Relaxed structures: Pnma Ni2Si(101) on F-43m AlP(110)

2 cells of Ni2Si(101) on 3 of AlP(110), with [010] along [1-10]; the film is strained by +4.5% and −4.1% in the plane and +0.3% along its normal. The learned potential PET-MAD placed the film on the substrate, for up to three pairs of terminations. DFT then relaxed up to 6 Å on each side of the interface, with the rest of the substrate held and the rest of the film rigid, and the same atoms of each slab alone.

The strained slab of Pnma Ni2Si(101) alone (48 Ni and 24 Si atoms), relaxed in r2SCAN+rVV10:
72
Lattice="3.8633 0 0 0 16.3908 0 0 0 24" pbc="T T F"
Ni 2.201 7.822 6.625
Ni 2.201 16.017 6.625
Si 0.269 4.045 6.795
Si 0.269 12.24 6.795
Ni 0.269 1.116 7.027
Ni 2.201 2.883 7.038
Ni 0.269 9.312 7.027
Ni 2.201 11.078 7.038
Ni 2.201 5.325 7.192
Ni 2.201 13.52 7.192
Si 0.269 6.895 7.255
Si 0.269 15.09 7.255
Si 2.201 1.068 8.351
Si 2.201 9.263 8.35
Ni 0.269 2.787 8.766
Ni 0.269 10.982 8.766
Ni 0.269 5.319 8.943
Ni 0.269 13.515 8.943
Ni 2.201 7.026 8.981
Ni 2.201 15.222 8.981
Si 2.201 4.062 9.161
Si 2.201 12.257 9.161
Ni 0.269 0.462 9.556
Ni 0.269 8.657 9.556
Ni 2.201 2.149 10.428
Ni 2.201 10.345 10.427
Si 0.269 6.742 10.728
Si 0.269 14.937 10.728
Ni 2.201 5.5 10.944
Ni 2.201 13.695 10.944
Ni 0.27 3.761 10.999
Ni 0.27 11.956 10.999
Ni 2.201 7.996 11.26
Ni 2.201 16.192 11.26
Si 0.27 1.523 11.576
Si 0.27 9.719 11.575
Si 2.202 3.795 12.406
Si 2.202 11.991 12.406
Ni 0.268 5.501 12.724
Ni 0.268 13.697 12.724
Ni 2.201 1.537 12.998
Ni 0.27 8.002 13.039
Ni 2.201 9.732 12.998
Ni 0.27 16.197 13.039
Si 2.201 6.755 13.221
Si 2.201 14.95 13.221
Ni 0.27 3.153 13.529
Ni 0.27 11.348 13.529
Ni 2.201 4.87 14.432
Ni 2.201 13.065 14.432
Si 0.268 1.258 14.852
Si 0.268 9.453 14.852
Ni 0.27 6.487 14.991
Ni 2.199 8.193 15.008
Ni 0.27 14.682 14.991
Ni 2.199 16.388 15.008
Ni 2.2 2.548 15.186
Ni 2.2 10.743 15.186
Si 0.269 4.21 15.594
Si 0.269 12.405 15.594
Si 2.2 6.628 16.702
Si 2.2 14.823 16.702
Ni 0.268 8.156 16.81
Ni 0.268 16.351 16.81
Ni 2.201 4.202 16.948
Ni 2.201 12.398 16.948
Ni 0.267 2.44 16.962
Ni 0.267 10.635 16.962
Si 2.199 1.259 17.15
Si 2.199 9.455 17.15
Ni 0.267 5.652 17.323
Ni 0.267 13.847 17.323

The interface (30 Al, 48 Ni, 30 P and 24 Si atoms), relaxed in r2SCAN+rVV10:
132
Lattice="3.8633 0 0 0 16.3908 0 0 0 43.2" pbc="T T F"
P 3.858 1.223 6.595
P 3.858 6.686 6.595
P 3.858 12.15 6.595
Al 1.927 2.326 7.202
Al 1.927 7.79 7.202
Al 1.927 13.253 7.202
Al 3.863 0.003 8.617
Al 3.863 5.466 8.617
Al 3.863 10.93 8.617
P 1.93 4.099 8.711
P 1.93 9.562 8.711
P 1.93 15.026 8.711
P 0 1.342 10.61
Al 1.933 2.717 10.649
P 0 6.806 10.61
Al 1.933 8.181 10.649
P 0 12.269 10.61
Al 1.933 13.644 10.649
Al 0 0 12.557
P 1.932 4.098 12.557
Al 0 5.464 12.557
P 1.932 9.561 12.557
Al 0 10.927 12.557
P 1.932 15.025 12.557
P 0 1.366 14.488
Al 1.932 2.732 14.488
P 0 6.83 14.488
Al 1.932 8.195 14.488
P 0 12.293 14.488
Al 1.932 13.659 14.488
Al 0 0 16.42
P 1.932 4.098 16.42
Al 0 5.464 16.42
P 1.932 9.561 16.42
Al 0 10.927 16.42
P 1.932 15.025 16.42
P 0 1.366 18.352
Al 1.932 2.732 18.352
P 0 6.83 18.352
Al 1.932 8.195 18.352
P 0 12.293 18.352
Al 1.932 13.659 18.352
Al 3.862 5.423 20.246
P 1.93 4.078 20.25
P 1.937 9.615 20.262
Al 0.01 10.989 20.308
P 1.936 15 20.325
Al 0 16.357 20.295
Al 1.861 2.652 22.118
P 3.861 6.82 22.128
Al 1.935 8.155 22.093
P 3.809 1.298 22.258
P 0.049 12.353 22.253
Al 1.978 13.73 22.345
P 1.72 4.106 23.932
Al 0.134 10.807 24.042
Al 3.617 5.593 24.109
P 2.067 9.307 24.125
P 2.012 15.017 24.422
Al 0.089 0.586 24.518
Si 2.107 2.626 25.644
Ni 0.083 14.85 25.718
Ni 2.023 0.342 25.925
Si 2.085 10.874 25.897
Ni 0.139 12.295 25.945
Ni 0.423 4.295 25.972
Ni 0.212 6.78 26.174
Ni 2.111 8.561 26.228
Si 2.05 13.647 26.304
Si 2.194 5.66 26.518
Ni 0.149 1.945 26.638
Ni 0.173 10.202 26.957
Ni 2.267 3.681 27.667
Si 0.226 16.319 27.657
Ni 2.155 11.986 27.842
Si 0.214 8.253 27.912
Ni 2.175 15.205 28.008
Ni 0.235 13.588 28.057
Ni 0.292 5.261 28.239
Ni 2.153 7.091 28.23
Ni 2.124 1.252 28.388
Ni 2.131 9.581 28.528
Si 0.309 2.99 28.716
Si 0.225 11.358 28.91
Si 2.211 5.327 29.631
Si 2.168 13.631 29.601
Ni 0.259 15.32 29.808
Ni 0.222 7.051 29.916
Ni 0.261 1.376 30.239
Ni 2.221 3.084 30.152
Ni 0.219 9.552 30.255
Ni 2.158 11.351 30.26
Si 2.191 0.112 30.432
Si 2.156 8.288 30.459
Ni 0.237 12.99 30.72
Ni 0.279 4.699 30.762
Ni 2.19 6.382 31.696
Ni 2.19 14.577 31.696
Si 0.258 2.828 32.022
Si 0.258 11.024 32.022
Ni 2.189 1.568 32.213
Ni 0.258 7.996 32.198
Ni 2.189 9.764 32.213
Ni 0.258 16.191 32.198
Ni 2.187 4.042 32.499
Ni 2.187 12.237 32.499
Si 0.259 5.755 32.811
Si 0.259 13.95 32.811
Si 2.189 7.994 33.614
Si 2.189 16.189 33.614
Ni 0.256 1.502 33.942
Ni 0.256 9.698 33.942
Ni 2.19 5.751 34.205
Ni 2.19 13.946 34.205
Ni 0.256 4.056 34.272
Ni 0.256 12.252 34.272
Si 2.189 2.797 34.523
Si 2.189 10.992 34.523
Ni 0.258 7.299 34.697
Ni 0.258 15.494 34.697
Ni 2.189 0.879 35.672
Ni 2.189 9.074 35.672
Ni 0.261 2.518 36.163
Ni 2.189 4.279 36.178
Si 0.258 5.464 36.196
Ni 0.261 10.713 36.163
Ni 2.189 12.475 36.178
Si 0.258 13.659 36.196
Ni 2.19 6.816 36.414
Ni 2.19 15.011 36.414
Si 0.257 0.229 36.684
Si 0.257 8.424 36.684

The strained slab of Pnma Ni2Si(101) alone (48 Ni and 24 Si atoms), relaxed in r2SCAN+rVV10:
72
Lattice="3.8633 0 0 0 16.3908 0 0 0 24" pbc="T T F"
Si 2.193 2.612 6.528
Si 2.194 10.81 6.527
Ni 0.262 4.213 6.763
Ni 0.261 12.411 6.763
Si 2.194 5.545 6.907
Si 2.193 13.744 6.909
Ni 2.193 0.355 7.018
Ni 0.262 6.728 6.967
Ni 2.194 8.553 7.017
Ni 0.261 14.927 6.969
Ni 0.262 1.987 7.553
Ni 0.263 10.185 7.553
Ni 2.193 3.758 8.497
Ni 2.193 11.953 8.497
Si 0.261 0.025 8.586
Si 0.262 8.22 8.581
Ni 2.193 6.934 8.838
Ni 2.193 15.131 8.842
Ni 0.261 5.26 8.992
Ni 0.261 13.456 8.993
Ni 2.193 1.319 9.275
Ni 2.194 9.514 9.275
Si 0.261 3.031 9.573
Si 0.261 11.226 9.573
Si 2.193 5.346 10.403
Si 2.193 13.54 10.403
Ni 0.262 7.077 10.622
Ni 0.261 15.271 10.625
Ni 0.261 1.339 11.027
Ni 2.193 3.103 10.988
Ni 0.262 9.535 11.028
Ni 2.193 11.298 10.988
Si 2.193 0.072 11.223
Si 2.193 8.267 11.223
Ni 0.261 4.722 11.536
Ni 0.261 12.916 11.537
Ni 2.193 6.359 12.476
Ni 2.193 14.555 12.476
Si 0.26 2.806 12.801
Si 0.26 11.001 12.801
Ni 2.192 1.546 12.992
Ni 0.26 7.973 12.977
Ni 2.192 9.741 12.992
Ni 0.26 16.169 12.977
Ni 2.19 4.019 13.279
Ni 2.19 12.214 13.279
Si 0.261 5.732 13.591
Si 0.261 13.928 13.591
Si 2.192 7.971 14.393
Si 2.192 16.167 14.393
Ni 0.258 1.48 14.721
Ni 0.258 9.675 14.721
Ni 2.193 5.728 14.984
Ni 2.193 13.924 14.984
Ni 0.259 4.034 15.051
Ni 0.259 12.229 15.051
Si 2.192 2.774 15.302
Si 2.192 10.97 15.302
Ni 0.26 7.276 15.476
Ni 0.26 15.472 15.476
Ni 2.192 0.856 16.452
Ni 2.192 9.052 16.452
Ni 0.263 2.495 16.942
Ni 0.263 10.691 16.942
Ni 2.192 4.256 16.958
Si 0.26 5.441 16.975
Ni 2.192 12.452 16.958
Si 0.26 13.637 16.975
Ni 2.192 6.793 17.193
Ni 2.192 14.989 17.193
Si 0.26 0.206 17.463
Si 0.26 8.402 17.463

The interface (30 Al, 48 Ni, 30 P and 24 Si atoms), relaxed in r2SCAN+rVV10:
132
Lattice="3.8633 0 0 0 16.3908 0 0 0 44.8" pbc="T T F"
P 3.858 1.223 7.188
P 3.858 6.686 7.188
P 3.858 12.15 7.188
Al 1.927 2.326 7.795
Al 1.927 7.79 7.795
Al 1.927 13.253 7.795
Al 3.863 0.003 9.21
Al 3.863 5.466 9.21
Al 3.863 10.93 9.21
P 1.93 4.099 9.305
P 1.93 9.562 9.305
P 1.93 15.026 9.305
P 0 1.342 11.203
Al 1.933 2.717 11.242
P 0 6.806 11.203
Al 1.933 8.181 11.242
P 0 12.269 11.203
Al 1.933 13.644 11.242
Al 0 0 13.15
P 1.932 4.098 13.15
Al 0 5.464 13.15
P 1.932 9.561 13.15
Al 0 10.927 13.15
P 1.932 15.025 13.15
P 0 1.366 15.082
Al 1.932 2.732 15.082
P 0 6.83 15.082
Al 1.932 8.195 15.082
P 0 12.293 15.082
Al 1.932 13.659 15.082
Al 0 0 17.013
P 1.932 4.098 17.013
Al 0 5.464 17.013
P 1.932 9.561 17.013
Al 0 10.927 17.013
P 1.932 15.025 17.013
P 0 1.366 18.945
Al 1.932 2.732 18.945
P 0 6.83 18.945
Al 1.932 8.195 18.945
P 0 12.293 18.945
Al 1.932 13.659 18.945
P 1.929 4.118 20.856
Al 3.852 5.474 20.86
P 1.937 9.566 20.894
Al 0.01 10.931 20.883
P 1.948 14.99 20.884
Al 0.021 16.352 20.874
Al 2.005 2.683 22.716
P 0.073 1.347 22.786
P 3.798 6.883 22.763
Al 1.862 8.238 22.849
P 0.066 12.231 22.845
Al 2.034 13.605 22.81
Al 0.018 5.405 24.543
P 2.28 15.128 24.606
P 1.992 3.924 24.691
Al 0.444 0.232 24.842
P 1.607 9.448 24.883
Al 3.571 10.993 24.86
Si 1.534 13.723 26.307
Ni 1.614 11.025 26.443
Ni 1.456 2.591 26.457
Ni 3.356 4.348 26.629
Si 1.531 5.711 26.558
Ni 3.476 6.839 26.746
Ni 3.495 12.641 26.651
Ni 3.392 15.135 26.669
Si 1.573 8.497 26.984
Si 1.426 0.451 27.161
Si 3.405 2.495 27.867
Si 3.508 10.795 27.893
Ni 1.435 4.294 28.308
Ni 1.525 12.497 28.337
Ni 3.497 8.58 28.381
Ni 1.443 14.99 28.448
Ni 3.355 0.312 28.544
Ni 1.519 6.838 28.6
Si 3.403 13.812 28.739
Si 3.419 5.558 28.775
Ni 1.569 10.128 28.934
Ni 1.468 1.966 29.015
Ni 3.388 3.624 29.956
Ni 3.446 11.882 29.965
Si 1.481 0.063 30.267
Si 1.501 8.327 30.327
Ni 3.425 7.062 30.478
Ni 1.491 13.484 30.541
Ni 3.42 15.226 30.529
Ni 1.481 5.25 30.566
Ni 3.423 1.312 30.801
Ni 3.442 9.539 30.759
Si 1.466 3.016 31.101
Si 1.506 11.214 31.06
Si 3.413 5.305 31.931
Si 3.413 13.501 31.931
Ni 1.481 7.017 32.251
Ni 1.481 15.212 32.251
Ni 3.414 3.064 32.54
Ni 3.414 11.259 32.54
Ni 1.483 1.322 32.566
Ni 1.483 9.518 32.566
Si 3.414 0.057 32.748
Si 3.414 8.252 32.748
Ni 1.48 4.688 33.104
Ni 1.48 12.883 33.104
Ni 3.409 6.333 33.976
Ni 3.409 14.529 33.976
Si 1.474 2.771 34.38
Si 1.474 10.967 34.38
Ni 3.404 1.507 34.545
Ni 1.474 7.973 34.49
Ni 3.404 9.703 34.545
Ni 1.474 16.168 34.49
Ni 3.405 4.024 34.776
Ni 3.405 12.22 34.776
Si 1.476 5.736 35.221
Si 1.476 13.931 35.221
Si 3.407 7.812 35.856
Si 3.407 16.007 35.856
Ni 1.47 1.457 36.333
Ni 1.47 9.653 36.333
Ni 1.472 3.932 36.517
Ni 1.472 12.128 36.517
Ni 3.406 5.639 36.586
Ni 3.406 13.834 36.586
Si 3.404 2.777 36.766
Si 3.404 10.973 36.766
Ni 1.473 7.264 36.983
Ni 1.473 15.46 36.983
Ni 3.4 0.722 37.684
Ni 3.4 8.917 37.684

The strained slab of Pnma Ni2Si(101) alone (48 Ni and 24 Si atoms), relaxed in r2SCAN+rVV10:
72
Lattice="3.8633 0 0 0 16.3908 0 0 0 25.6" pbc="T T F"
Si 1.512 5.622 7.119
Si 1.511 13.82 7.119
Ni 3.444 4.427 7.343
Ni 3.443 12.624 7.342
Ni 1.512 2.511 7.36
Ni 1.511 10.699 7.364
Ni 3.443 6.877 7.55
Ni 3.443 15.074 7.548
Si 1.512 0.301 7.773
Si 1.512 8.49 7.77
Si 3.444 2.54 8.583
Si 3.443 10.74 8.588
Ni 1.512 4.264 9.017
Ni 1.511 12.46 9.015
Ni 3.443 0.348 9.26
Ni 1.512 6.781 9.299
Ni 3.444 8.546 9.257
Ni 1.512 14.977 9.297
Si 3.444 5.513 9.471
Si 3.443 13.71 9.47
Ni 1.512 1.938 9.841
Ni 1.512 10.135 9.844
Ni 3.443 3.588 10.698
Ni 3.443 11.787 10.7
Si 1.512 0.035 11.049
Si 1.512 8.23 11.05
Ni 3.443 6.961 11.233
Ni 3.444 15.156 11.234
Ni 1.512 5.201 11.284
Ni 1.512 13.397 11.283
Ni 3.444 1.264 11.556
Ni 3.444 9.46 11.555
Si 1.512 2.986 11.879
Si 1.512 11.183 11.88
Si 3.443 5.237 12.684
Si 3.443 13.432 12.684
Ni 1.511 6.949 13.004
Ni 1.511 15.144 13.004
Ni 1.513 1.254 13.319
Ni 3.444 2.995 13.293
Ni 1.513 9.45 13.319
Ni 3.444 11.191 13.293
Si 3.444 8.184 13.502
Si 3.444 16.38 13.502
Ni 1.51 4.62 13.857
Ni 1.51 12.815 13.857
Ni 3.439 6.265 14.729
Ni 3.439 14.46 14.729
Si 1.503 2.703 15.133
Si 1.503 10.898 15.133
Ni 1.504 7.904 15.243
Ni 1.504 16.1 15.243
Ni 3.434 1.439 15.299
Ni 3.434 9.635 15.299
Ni 3.435 3.956 15.53
Ni 3.435 12.151 15.53
Si 1.506 5.668 15.974
Si 1.506 13.863 15.974
Si 3.436 7.743 16.609
Si 3.436 15.939 16.609
Ni 1.5 1.389 17.086
Ni 1.5 9.584 17.086
Ni 1.502 3.864 17.27
Ni 3.436 5.57 17.34
Ni 1.502 12.06 17.27
Ni 3.436 13.766 17.34
Si 3.434 2.709 17.52
Si 3.434 10.905 17.52
Ni 1.503 7.196 17.737
Ni 1.503 15.391 17.737
Ni 3.43 0.654 18.437
Ni 3.43 8.849 18.437
